Relaxed surfaces of Ti2MoAu (Fm-3m)

Miller indices refer to the conventional cell with roughly a = 6.4 Å. A slab's termination, or an adsorbate's site, needn't be the most stable one. Unless it was free, the lattice is the bulk crystal's, which may come from another functional.

A (110) slab (4 Au, 4 Mo and 8 Ti atoms), relaxed in RPBE:
16
Lattice="4.5462 0 0 0 6.4293 0 0 0 21.5193" pbc="T T F"
Au 0 3.215 7.339
Ti 2.273 1.57 7.42
Ti 2.273 4.86 7.42
Mo 0 0 7.478
Ti 0 1.573 9.547
Ti 0 4.856 9.547
Mo 2.273 3.215 9.578
Au 2.273 0 9.723
Au 0 3.215 11.797
Mo 0 0 11.941
Ti 2.273 1.641 11.972
Ti 2.273 4.788 11.972
Mo 2.273 3.215 14.041
Ti 0 1.645 14.099
Ti 0 4.784 14.099
Au 2.273 0 14.18

A (110) slab with H added as an adsorbate (8 Au, 1 H, 8 Mo and 16 Ti atoms), relaxed in RPBE with the first 16 atoms held:
33
Lattice="4.5462 6.4293 0 -4.5462 6.4293 0 0 0 21.5193" pbc="T T F"
Au 0 3.215 6.089
Au 0 9.644 6.089
Mo 0 0 6.228
Ti -2.273 4.86 6.17
Ti 2.273 4.86 6.17
Mo 0 6.429 6.228
Ti -2.273 7.999 6.17
Ti 2.273 7.999 6.17
Ti 0 1.573 8.297
Mo -2.273 3.215 8.328
Mo 2.273 3.215 8.328
Ti 0 4.856 8.297
Ti 0 8.002 8.297
Ti 0 11.285 8.297
Au -2.273 6.429 8.473
Au 2.273 6.429 8.473
Au -0.01 3.215 10.555
Au 0.014 9.644 10.579
Ti -2.276 4.803 10.707
Ti 2.268 4.782 10.718
Mo -0.005 6.436 10.686
Mo 4.541 6.422 10.686
Ti -2.278 8.077 10.718
Ti 2.27 8.056 10.707
Mo 2.263 3.215 12.787
Mo 2.216 9.644 12.772
Ti 0.004 1.681 12.899
Ti 0.004 4.748 12.899
Au -2.291 6.433 12.914
Au 2.255 6.425 12.914
Ti -0.012 8.038 12.852
Ti -0.012 11.25 12.852
H -0.816 3.215 13.931

A (110) slab with H added as an adsorbate (8 Au, 1 H, 8 Mo and 16 Ti atoms), relaxed in RPBE with the first 16 atoms held:
33
Lattice="4.5462 6.4293 0 -4.5462 6.4293 0 0 0 21.5193" pbc="T T F"
Au 0 3.215 6.089
Au 0 9.644 6.089
Mo 0 0 6.228
Ti -2.273 4.86 6.17
Ti 2.273 4.86 6.17
Mo 0 6.429 6.228
Ti -2.273 7.999 6.17
Ti 2.273 7.999 6.17
Ti 0 1.573 8.297
Mo -2.273 3.215 8.328
Mo 2.273 3.215 8.328
Ti 0 4.856 8.297
Ti 0 8.002 8.297
Ti 0 11.285 8.297
Au -2.273 6.429 8.473
Au 2.273 6.429 8.473
Au 0 3.214 10.542
Au 0 9.644 10.574
Ti -2.271 4.788 10.723
Ti 2.271 4.788 10.723
Mo 0 6.442 10.673
Ti -2.275 8.07 10.723
Ti 2.275 8.07 10.723
Mo 0 12.845 10.673
Ti 0 1.623 12.834
Ti 0 4.805 12.835
Mo -2.26 9.644 12.814
Mo 2.26 9.644 12.814
Au -2.273 6.429 12.925
Au 2.273 6.429 12.925
Ti 0 8.072 12.853
Ti 0 11.215 12.854
H 0 3.214 13.943

A (110) slab with OH added as an adsorbate (8 Au, 1 H, 8 Mo, 1 O and 16 Ti atoms), relaxed in RPBE with the first 16 atoms held:
34
Lattice="4.5462 6.4293 0 -4.5462 6.4293 0 0 0 21.5193" pbc="T T F"
Au 0 3.215 6.089
Au 0 9.644 6.089
Mo 0 0 6.228
Ti -2.273 4.86 6.17
Ti 2.273 4.86 6.17
Mo 0 6.429 6.228
Ti -2.273 7.999 6.17
Ti 2.273 7.999 6.17
Ti 0 1.573 8.297
Mo -2.273 3.215 8.328
Mo 2.273 3.215 8.328
Ti 0 4.856 8.297
Ti 0 8.002 8.297
Ti 0 11.285 8.297
Au -2.273 6.429 8.473
Au 2.273 6.429 8.473
Au 0.012 3.215 10.574
Au 0.001 9.644 10.558
Ti -2.266 4.788 10.698
Ti 2.279 4.801 10.727
Mo -4.542 6.431 10.68
Mo 0.004 6.428 10.679
Ti -2.267 8.058 10.727
Ti 2.28 8.07 10.699
Mo -2.256 3.217 12.756
Ti 0.007 8.037 12.843
Mo -2.053 9.644 12.763
Ti 0.008 11.25 12.844
Ti -0.05 1.677 12.944
Ti -0.052 4.75 12.945
Au -2.254 6.409 12.911
Au 2.292 6.449 12.911
O 0.812 3.214 14.176
H 0.968 3.214 15.135
